Relaxed structures: Fm-3m Ca(111) on P63/mmc Ti2GaC(0001)

4 cells of Ca(111) on 7 of Ti2GaC(0001), with [01-1] along [5-4-10]; the film is strained by +3.2% and +3.2% in the plane and −0.9% along its normal. The learned potential PET-MAD placed the film on the substrate, for up to three pairs of terminations. DFT then relaxed up to 6 Å on each side of the interface, with the rest of the substrate held and the rest of the film rigid, and the same atoms of each slab alone.

The interface (C14Ca16Ga14Ti28), relaxed in r2SCAN+rVV10:
72
Lattice="-1.5322 7.9615 0 -6.1288 -5.3077 0 0 0 35.84" pbc="T T F"
Ti -6.128 -3.539 6.52
Ti -4.596 -0.885 6.52
Ti -1.531 -0.885 6.52
Ti -6.128 1.769 6.52
Ti -3.063 1.769 6.52
Ti -4.596 4.423 6.52
Ti -1.531 4.423 6.52
C -4.594 -2.655 7.664
C -6.126 -0.001 7.664
C -3.062 -0.001 7.664
C -7.658 2.653 7.664
C -4.594 2.653 7.664
C -1.53 2.653 7.664
C -3.062 5.307 7.664
Ti -6.126 -1.769 8.805
Ti -3.061 -1.769 8.805
Ti -4.593 0.885 8.805
Ti -1.529 0.885 8.805
Ti -6.126 3.539 8.805
Ti -3.061 3.539 8.805
Ti -1.529 6.193 8.805
Ga -6.129 -3.538 10.967
Ga -4.597 -0.885 10.967
Ga -1.532 -0.885 10.967
Ga -6.129 1.769 10.967
Ga -3.064 1.769 10.967
Ga -4.597 4.423 10.967
Ga -1.532 4.423 10.967
Ti -1.53 6.193 13.141
Ti -6.116 -1.78 13.165
Ti -3.074 -1.772 13.167
Ti -4.58 0.872 13.157
Ti -1.53 0.896 13.158
Ti -6.124 3.546 13.167
Ti -3.078 3.528 13.154
C -6.118 -5.291 14.274
C -4.596 -2.654 14.328
C -6.117 -0.017 14.267
C -3.049 0 14.307
C -4.601 2.642 14.305
C -1.54 2.668 14.301
C -3.086 5.304 14.271
Ti -1.502 -0.868 15.404
Ti -6.127 1.73 15.4
Ti -1.562 4.442 15.394
Ti -6.149 -3.526 15.476
Ti -4.578 -0.874 15.483
Ti -3.063 1.773 15.47
Ti -4.593 4.402 15.481
Ga -6.256 -0.851 17.622
Ga -6.881 2.984 17.626
Ga -3.816 5.86 17.643
Ga -4.641 -2.664 17.718
Ga -1.849 0.506 17.697
Ga -4.748 1.337 17.686
Ga -2.635 3.49 17.666
Ca -1.587 6.178 19.595
Ca -3.844 -0.506 19.894
Ca -0.789 2.277 19.862
Ca -4.681 3.557 19.874
Ca -1.567 0.017 23.127
Ca -5.434 1.334 23.128
Ca -2.356 4.025 23.13
Ca -4.654 -2.636 23.193
Ca -6.183 -0.856 26.298
Ca -3.119 1.798 26.298
Ca -6.949 3.125 26.298
Ca -3.885 5.779 26.298
Ca -3.89 -0.412 29.4
Ca -0.826 2.242 29.4
Ca -4.656 3.569 29.4
Ca -1.592 6.223 29.4

The strained slab of Fm-3m Ca(111) alone (Ca16), relaxed in r2SCAN+rVV10:
16
Lattice="-1.5322 7.9615 0 -6.1288 -5.3077 0 0 0 22.4" pbc="T T F"
Ca -3.91 -0.388 6.529
Ca -0.848 2.266 6.526
Ca -4.679 3.591 6.53
Ca -1.613 6.247 6.529
Ca -4.678 -2.611 9.612
Ca -1.614 0.045 9.611
Ca -5.444 1.372 9.614
Ca -2.381 4.025 9.613
Ca -6.207 -0.846 12.772
Ca -3.142 1.807 12.772
Ca -6.973 3.134 12.772
Ca -3.908 5.788 12.772
Ca -3.914 -0.402 15.874
Ca -0.85 2.252 15.874
Ca -4.68 3.578 15.874
Ca -1.616 6.232 15.874

The interface (C14Ca16Ga14Ti28), relaxed in r2SCAN+rVV10:
72
Lattice="-1.5322 7.9615 0 -6.1288 -5.3077 0 0 0 38.4" pbc="T T F"
Ga -6.127 -3.539 7.477
Ga -4.595 -0.885 7.477
Ga -1.531 -0.885 7.477
Ga -6.127 1.769 7.477
Ga -3.063 1.769 7.477
Ga -4.595 4.423 7.477
Ga -1.531 4.423 7.477
Ti -6.131 -1.769 9.602
Ti -3.066 -1.769 9.602
Ti -4.598 0.885 9.602
Ti -1.534 0.885 9.602
Ti -6.131 3.539 9.602
Ti -3.066 3.539 9.602
Ti -1.534 6.193 9.602
C -4.599 -2.654 10.759
C -6.131 -0.001 10.759
C -3.067 -0.001 10.759
C -0.002 -0.001 10.759
C -4.599 2.653 10.759
C -1.534 2.653 10.759
C -3.067 5.307 10.759
Ti -6.131 -3.538 11.899
Ti -4.599 -0.884 11.899
Ti -1.535 -0.884 11.899
Ti -6.131 1.769 11.899
Ti -3.067 1.769 11.899
Ti -4.599 4.423 11.899
Ti -1.535 4.423 11.899
Ga -6.129 -1.769 14.058
Ga -3.064 -1.769 14.058
Ga -4.597 0.885 14.058
Ga -1.532 0.885 14.058
Ga -6.129 3.538 14.058
Ga -3.064 3.538 14.058
Ga -1.532 6.192 14.058
Ti -6.129 -3.539 16.243
Ti -4.595 -0.889 16.247
Ti -1.536 -0.887 16.234
Ti -6.117 1.77 16.245
Ti -4.596 4.407 16.245
Ti -1.522 4.411 16.241
Ti -3.065 1.765 16.254
C -6.129 -5.302 17.386
C -4.597 -2.658 17.397
C -6.121 -0.001 17.397
C -3.067 -0.009 17.402
C -4.593 2.652 17.418
C -1.522 2.651 17.404
C -3.057 5.299 17.381
Ti -6.111 -1.757 18.546
Ti -3.048 -1.8 18.509
Ti -4.596 0.888 18.545
Ti -1.544 0.874 18.519
Ti -6.144 3.547 18.535
Ti -3.032 3.545 18.526
Ti -1.532 6.21 18.483
Ca -3.607 -0.767 21.439
Ca -0.55 1.835 21.432
Ca -4.408 3.158 21.432
Ca -1.341 5.776 21.485
Ca -4.4 -2.987 24.718
Ca -1.333 -0.34 24.738
Ca -5.169 0.987 24.737
Ca -2.106 3.626 24.736
Ca -5.926 -1.193 27.878
Ca -2.861 1.46 27.878
Ca -6.692 2.787 27.878
Ca -3.627 5.441 27.878
Ca -3.633 -0.749 30.98
Ca -0.569 1.905 30.98
Ca -4.399 3.231 30.98
Ca -1.335 5.885 30.98
